Relaxed structures: Cmcm TaB(010) on P63/mmc Tc(0001)

7 cells of TaB(010) on 11 of Tc(0001), with [20-1] along [5-4-10]; the film is strained by +2.5% and −3.8% in the plane and +0.5% along its normal. The learned potential PET-MAD placed the film on the substrate, for up to three pairs of terminations. DFT then relaxed up to 6 Å on each side of the interface, with the rest of the substrate held and the rest of the film rigid, and the same atoms of each slab alone.

The interface (42 B, 42 Ta and 66 Tc atoms), relaxed in r2SCAN+rVV10:
150
Lattice="-1.3667 7.1014 0 -9.5666 -2.3671 0 0 0 38.4" pbc="T T F"
Tc -9.562 -0.786 7.079
Tc -6.828 -0.786 7.079
Tc -4.095 -0.786 7.079
Tc -8.195 1.581 7.079
Tc -5.462 1.581 7.079
Tc -2.728 1.581 7.079
Tc -9.562 3.948 7.079
Tc -6.828 3.948 7.079
Tc -4.095 3.948 7.079
Tc -1.362 3.948 7.079
Tc -2.728 6.315 7.079
Tc -8.194 -1.572 9.177
Tc -9.561 0.795 9.177
Tc -6.828 0.795 9.177
Tc -4.094 0.795 9.177
Tc -1.361 0.795 9.177
Tc -8.194 3.162 9.177
Tc -5.461 3.162 9.177
Tc -2.728 3.162 9.177
Tc -6.828 5.529 9.177
Tc -4.094 5.529 9.177
Tc -1.361 5.529 9.177
Tc -9.566 -0.791 11.385
Tc -6.832 -0.791 11.385
Tc -4.099 -0.791 11.385
Tc -8.199 1.576 11.385
Tc -5.466 1.576 11.385
Tc -2.732 1.576 11.385
Tc -9.566 3.943 11.385
Tc -6.832 3.943 11.385
Tc -4.099 3.943 11.385
Tc -1.366 3.943 11.385
Tc -2.732 6.311 11.385
Tc -8.191 -1.581 13.504
Tc -9.567 0.801 13.543
Tc -6.838 0.785 13.495
Tc -4.093 0.782 13.517
Tc -1.369 0.771 13.541
Tc -8.206 3.16 13.512
Tc -5.436 3.165 13.543
Tc -2.718 3.165 13.52
Tc -6.84 5.526 13.527
Tc -4.081 5.52 13.52
Tc -1.34 5.538 13.533
Tc -9.584 -0.771 15.691
Tc -6.881 -0.774 15.733
Tc -4.106 -0.842 15.722
Tc -8.168 1.575 15.741
Tc -5.452 1.556 15.706
Tc -2.763 1.63 15.715
Tc -6.837 3.916 15.673
Tc -4.127 3.935 15.833
Tc -9.588 3.963 15.798
Tc -1.425 3.981 15.791
Tc -2.777 6.307 15.795
Tc -4.108 0.693 17.739
Tc -6.924 5.381 17.746
Tc -1.36 0.857 17.754
Tc -9.505 0.957 17.757
Tc -5.517 3.044 17.94
Tc -8.356 -1.44 17.972
Tc -6.676 0.651 17.983
Tc -8.181 3.143 17.975
Tc -1.295 5.636 17.989
Tc -2.707 3.163 18.073
Tc -4.144 5.508 18.095
B -0.39 0.188 19.605
B -5.053 1.374 19.597
B -9.508 2.27 19.623
B -6.866 4.035 19.624
B -7.515 -0.398 19.737
B -2.461 2.969 20.085
B -4.372 5.686 20.1
Ta -2.731 0.781 20.198
Ta -5.224 -0.834 20.268
Ta -9.796 0.026 20.275
Ta -7.25 1.837 20.297
Ta -9.132 4.462 20.301
Ta -4.652 3.516 20.381
Ta -2.18 5.136 20.375
Ta -7.515 -0.404 22.153
Ta -0.477 0.253 22.162
Ta -4.983 1.302 22.167
Ta -9.473 2.291 22.158
Ta -6.922 4.002 22.163
Ta -2.431 2.958 22.278
Ta -4.397 5.695 22.285
B -5.276 -0.903 22.916
B -9.754 0.094 22.919
B -7.226 1.795 22.913
B -4.688 3.485 22.949
B -9.169 4.498 22.908
B -2.14 5.17 22.946
B -2.731 0.777 22.955
B -4.014 -0.049 23.993
B -8.492 0.945 23.958
B -1.447 1.606 23.991
B -5.955 2.64 23.966
B -10.438 3.649 23.962
B -3.413 4.327 24.022
B -7.904 5.346 23.958
Ta -8.775 -1.254 24.72
Ta -6.252 0.445 24.721
Ta -3.71 2.126 24.75
Ta -8.197 3.146 24.716
Ta -1.156 3.817 24.741
Ta -5.671 4.84 24.74
Ta -3.117 6.531 24.75
Ta -4 -0.066 26.536
Ta -8.491 0.948 26.536
Ta -1.462 1.624 26.536
Ta -5.953 2.639 26.536
Ta -10.443 3.653 26.536
Ta -3.415 4.33 26.536
Ta -7.905 5.344 26.536
B -8.783 -1.25 27.279
B -6.245 0.44 27.279
B -3.707 2.131 27.279
B -8.197 3.146 27.279
B -1.169 3.822 27.279
B -5.659 4.837 27.279
B -3.121 6.527 27.279
B -7.513 -0.405 28.328
B -0.485 0.272 28.328
B -4.975 1.286 28.328
B -9.466 2.3 28.328
B -2.437 2.977 28.328
B -6.927 3.991 28.328
B -4.389 5.682 28.328
Ta -5.267 -0.914 29.029
Ta -9.758 0.101 29.029
Ta -2.729 0.777 29.029
Ta -7.22 1.792 29.029
Ta -4.681 3.483 29.029
Ta -9.172 4.497 29.029
Ta -2.143 5.173 29.029
Ta -7.511 -0.405 30.925
Ta -0.483 0.271 30.925
Ta -4.973 1.286 30.925
Ta -9.464 2.3 30.925
Ta -2.435 2.977 30.925
Ta -6.926 3.991 30.925
Ta -4.388 5.682 30.925
B -5.267 -0.913 31.332
B -9.757 0.102 31.332
B -2.729 0.778 31.332
B -7.219 1.792 31.332
B -4.681 3.483 31.332
B -9.172 4.498 31.332
B -2.143 5.174 31.332

The strained slab of Cmcm TaB(010) alone (42 B and 42 Ta atoms), relaxed in r2SCAN+rVV10:
84
Lattice="-1.3667 7.1014 0 -9.5666 -2.3671 0 0 0 25.6" pbc="T T F"
B -7.515 -0.388 7.034
B -0.487 0.288 7.034
B -4.977 1.303 7.034
B -9.468 2.317 7.034
B -2.439 2.994 7.034
B -6.93 4.008 7.034
B -4.391 5.699 7.034
Ta -5.27 -0.895 7.482
Ta -9.76 0.119 7.482
Ta -2.732 0.796 7.482
Ta -7.222 1.81 7.482
Ta -4.684 3.501 7.482
Ta -9.175 4.515 7.482
Ta -2.146 5.192 7.482
Ta -7.515 -0.388 9.391
Ta -0.487 0.288 9.391
Ta -4.977 1.303 9.391
Ta -9.468 2.317 9.391
Ta -2.439 2.994 9.391
Ta -6.93 4.008 9.391
Ta -4.391 5.699 9.391
B -5.27 -0.895 10.078
B -9.761 0.119 10.078
B -2.732 0.796 10.078
B -7.223 1.81 10.078
B -4.684 3.501 10.078
B -9.175 4.516 10.078
B -2.146 5.192 10.078
B -4.001 -0.05 11.158
B -8.492 0.965 11.158
B -1.463 1.641 11.158
B -5.954 2.656 11.158
B -10.444 3.67 11.158
B -3.415 4.346 11.158
B -7.906 5.361 11.158
Ta -8.784 -1.233 11.917
Ta -6.246 0.457 11.917
Ta -3.708 2.148 11.917
Ta -8.199 3.163 11.917
Ta -1.17 3.839 11.917
Ta -5.661 4.854 11.917
Ta -3.123 6.544 11.917
Ta -4.001 -0.049 13.707
Ta -8.492 0.965 13.707
Ta -1.463 1.641 13.707
Ta -5.954 2.656 13.707
Ta -10.444 3.67 13.707
Ta -3.416 4.347 13.707
Ta -7.906 5.361 13.707
B -8.784 -1.233 14.449
B -6.246 0.457 14.449
B -3.708 2.148 14.449
B -8.198 3.163 14.449
B -1.169 3.839 14.449
B -5.66 4.853 14.449
B -3.122 6.544 14.449
B -7.514 -0.388 15.498
B -0.486 0.288 15.498
B -4.976 1.303 15.498
B -9.467 2.317 15.498
B -2.438 2.994 15.498
B -6.928 4.008 15.498
B -4.39 5.699 15.498
Ta -5.268 -0.897 16.2
Ta -9.759 0.118 16.2
Ta -2.73 0.794 16.2
Ta -7.221 1.809 16.2
Ta -4.683 3.5 16.2
Ta -9.173 4.514 16.2
Ta -2.144 5.19 16.2
Ta -7.512 -0.388 18.096
Ta -0.484 0.288 18.096
Ta -4.974 1.303 18.096
Ta -9.465 2.317 18.096
Ta -2.436 2.994 18.096
Ta -6.927 4.008 18.096
Ta -4.389 5.699 18.096
B -5.268 -0.896 18.503
B -9.758 0.119 18.503
B -2.73 0.795 18.503
B -7.22 1.809 18.503
B -4.682 3.5 18.503
B -9.173 4.515 18.503
B -2.144 5.191 18.503

The interface (42 B, 42 Ta and 66 Tc atoms), relaxed in r2SCAN+rVV10:
150
Lattice="-1.3667 7.1014 0 -9.5666 -2.3671 0 0 0 38.4" pbc="T T F"
Tc -9.562 -0.786 7.045
Tc -6.828 -0.786 7.045
Tc -4.095 -0.786 7.045
Tc -8.195 1.581 7.045
Tc -5.462 1.581 7.045
Tc -2.728 1.581 7.045
Tc -9.562 3.948 7.045
Tc -6.828 3.948 7.045
Tc -4.095 3.948 7.045
Tc -1.362 3.948 7.045
Tc -2.728 6.315 7.045
Tc -8.194 -1.572 9.143
Tc -9.561 0.795 9.143
Tc -6.828 0.795 9.143
Tc -4.094 0.795 9.143
Tc -1.361 0.795 9.143
Tc -8.194 3.162 9.143
Tc -5.461 3.162 9.143
Tc -2.728 3.162 9.143
Tc -6.828 5.529 9.143
Tc -4.094 5.529 9.143
Tc -1.361 5.529 9.143
Tc -9.566 -0.791 11.351
Tc -6.832 -0.791 11.351
Tc -4.099 -0.791 11.351
Tc -8.199 1.576 11.351
Tc -5.466 1.576 11.351
Tc -2.732 1.576 11.351
Tc -9.566 3.943 11.351
Tc -6.832 3.943 11.351
Tc -4.099 3.943 11.351
Tc -1.366 3.943 11.351
Tc -2.732 6.311 11.351
Tc -8.175 3.144 13.408
Tc -2.762 3.151 13.422
Tc -8.15 -1.569 13.46
Tc -9.542 0.811 13.481
Tc -6.814 0.784 13.465
Tc -4.082 0.764 13.545
Tc -1.389 0.814 13.482
Tc -4.101 5.498 13.456
Tc -1.372 5.544 13.495
Tc -5.443 3.152 13.608
Tc -6.811 5.53 13.559
Tc -9.509 -0.873 15.549
Tc -9.502 3.913 15.645
Tc -1.46 3.878 15.564
Tc -8.135 1.601 15.732
Tc -5.51 1.561 15.734
Tc -6.887 3.936 15.709
Tc -2.856 6.347 15.672
Tc -6.823 -0.767 15.813
Tc -2.76 1.626 15.847
Tc -4.102 -0.785 15.854
Tc -4.101 3.976 15.868
Tc -9.582 0.75 17.502
Tc -1.428 5.457 17.503
Tc -8.301 -1.655 17.775
Tc -1.273 0.825 17.783
Tc -5.511 3.162 17.808
Tc -4.132 0.953 17.911
Tc -6.822 5.371 17.891
Tc -6.905 0.589 18.132
Tc -8.461 3.022 18.222
Tc -2.54 3.278 18.252
Tc -4.088 5.791 18.256
Ta -9.278 0.548 20.046
Ta -2.349 1.205 20.13
Ta -8.651 5.056 20.134
Ta -1.722 5.702 20.05
Ta -4.823 -0.428 20.158
Ta -6.696 2.33 20.158
Ta -4.296 3.917 20.154
B -8.99 2.8 20.865
B -2.004 3.455 20.871
B -3.958 6.143 20.939
B -9.598 -1.606 20.962
B -7.04 0.109 20.962
B -4.529 1.763 21.064
B -6.471 4.492 21.064
B -10.281 1.944 21.818
B -8.328 -0.755 21.901
B -1.304 -0.089 21.896
B -3.248 2.613 21.927
B -7.752 3.644 21.927
B -5.795 0.932 21.962
B -5.207 5.323 21.957
Ta -6.091 -1.258 22.732
Ta -3.543 0.412 22.723
Ta -8.043 1.446 22.661
Ta -1.008 2.114 22.665
Ta -9.99 4.142 22.665
Ta -2.956 4.812 22.661
Ta -5.499 3.129 22.755
Ta -8.334 -0.759 24.526
Ta -1.296 -0.086 24.524
Ta -5.796 0.93 24.544
Ta -10.284 1.945 24.518
Ta -3.247 2.624 24.533
Ta -7.752 3.633 24.533
Ta -5.202 5.327 24.545
B -6.085 -1.268 25.286
B -3.546 0.423 25.286
B -8.037 1.438 25.286
B -1.008 2.114 25.286
B -5.499 3.128 25.286
B -9.989 4.143 25.286
B -2.961 4.819 25.286
B -4.815 -0.422 26.307
B -9.306 0.593 26.307
B -2.277 1.269 26.307
B -6.768 2.284 26.307
B -4.23 3.975 26.307
B -8.72 4.989 26.307
B -1.692 5.665 26.307
Ta -9.599 -1.605 27.049
Ta -7.061 0.086 27.049
Ta -4.522 1.776 27.049
Ta -9.013 2.791 27.049
Ta -1.984 3.467 27.049
Ta -6.475 4.482 27.049
Ta -3.937 6.173 27.049
Ta -4.815 -0.423 28.867
Ta -9.306 0.591 28.867
Ta -2.277 1.268 28.867
Ta -6.767 2.282 28.867
Ta -4.229 3.973 28.867
Ta -8.72 4.987 28.867
Ta -1.691 5.664 28.867
B -9.598 -1.607 29.643
B -7.06 0.084 29.643
B -4.522 1.774 29.643
B -9.013 2.789 29.643
B -1.984 3.465 29.643
B -6.475 4.48 29.643
B -3.936 6.17 29.643
B -8.33 -0.762 30.604
B -1.301 -0.086 30.604
B -5.792 0.928 30.604
B -10.282 1.943 30.604
B -3.254 2.619 30.604
B -7.744 3.634 30.604
B -5.206 5.325 30.604
Ta -6.086 -1.269 31.38
Ta -3.548 0.422 31.38
Ta -8.038 1.436 31.38
Ta -1.01 2.113 31.38
Ta -5.5 3.127 31.38
Ta -9.99 4.142 31.38
Ta -2.962 4.818 31.38

The strained slab of Cmcm TaB(010) alone (42 B and 42 Ta atoms), relaxed in r2SCAN+rVV10:
84
Lattice="-1.3667 7.1014 0 -9.5666 -2.3671 0 0 0 25.6" pbc="T T F"
Ta -4.766 -0.4 7.186
Ta -9.258 0.615 7.186
Ta -2.229 1.291 7.186
Ta -6.719 2.306 7.186
Ta -4.181 3.996 7.186
Ta -8.671 5.01 7.186
Ta -1.643 5.687 7.186
B -9.55 -1.584 7.952
B -7.012 0.107 7.952
B -4.474 1.798 7.952
B -8.964 2.812 7.954
B -1.936 3.489 7.953
B -6.426 4.503 7.953
B -3.888 6.194 7.953
B -8.281 -0.738 8.905
B -1.252 -0.062 8.905
B -5.743 0.952 8.905
B -10.233 1.967 8.906
B -3.205 2.643 8.906
B -7.695 3.658 8.906
B -5.157 5.349 8.906
Ta -6.036 -1.245 9.695
Ta -3.497 0.445 9.695
Ta -7.988 1.46 9.695
Ta -0.959 2.136 9.695
Ta -5.45 3.15 9.695
Ta -9.94 4.165 9.695
Ta -2.912 4.841 9.695
Ta -8.281 -0.738 11.547
Ta -1.252 -0.062 11.547
Ta -5.743 0.952 11.547
Ta -10.233 1.967 11.547
Ta -3.204 2.643 11.547
Ta -7.695 3.658 11.547
Ta -5.157 5.349 11.547
B -6.035 -1.246 12.292
B -3.497 0.445 12.292
B -7.988 1.459 12.292
B -0.959 2.136 12.292
B -5.45 3.15 12.292
B -9.94 4.165 12.292
B -2.912 4.841 12.292
B -4.766 -0.4 13.314
B -9.257 0.615 13.314
B -2.228 1.291 13.314
B -6.719 2.306 13.314
B -4.18 3.996 13.314
B -8.671 5.011 13.314
B -1.642 5.687 13.314
Ta -9.55 -1.583 14.055
Ta -7.011 0.108 14.055
Ta -4.473 1.798 14.055
Ta -8.964 2.813 14.055
Ta -1.935 3.489 14.055
Ta -6.426 4.504 14.055
Ta -3.888 6.195 14.055
Ta -4.766 -0.401 15.874
Ta -9.256 0.613 15.874
Ta -2.228 1.289 15.874
Ta -6.718 2.304 15.874
Ta -4.18 3.995 15.874
Ta -8.671 5.009 15.874
Ta -1.642 5.686 15.874
B -9.549 -1.585 16.65
B -7.011 0.105 16.65
B -4.473 1.796 16.65
B -8.963 2.811 16.65
B -1.935 3.487 16.65
B -6.425 4.502 16.65
B -3.887 6.192 16.65
B -8.281 -0.741 17.611
B -1.252 -0.064 17.611
B -5.743 0.95 17.611
B -10.233 1.965 17.611
B -3.204 2.641 17.611
B -7.695 3.656 17.611
B -5.157 5.346 17.611
Ta -6.036 -1.247 18.387
Ta -3.498 0.444 18.387
Ta -7.989 1.458 18.387
Ta -0.96 2.135 18.387
Ta -5.451 3.149 18.387
Ta -9.941 4.164 18.387
Ta -2.913 4.84 18.387
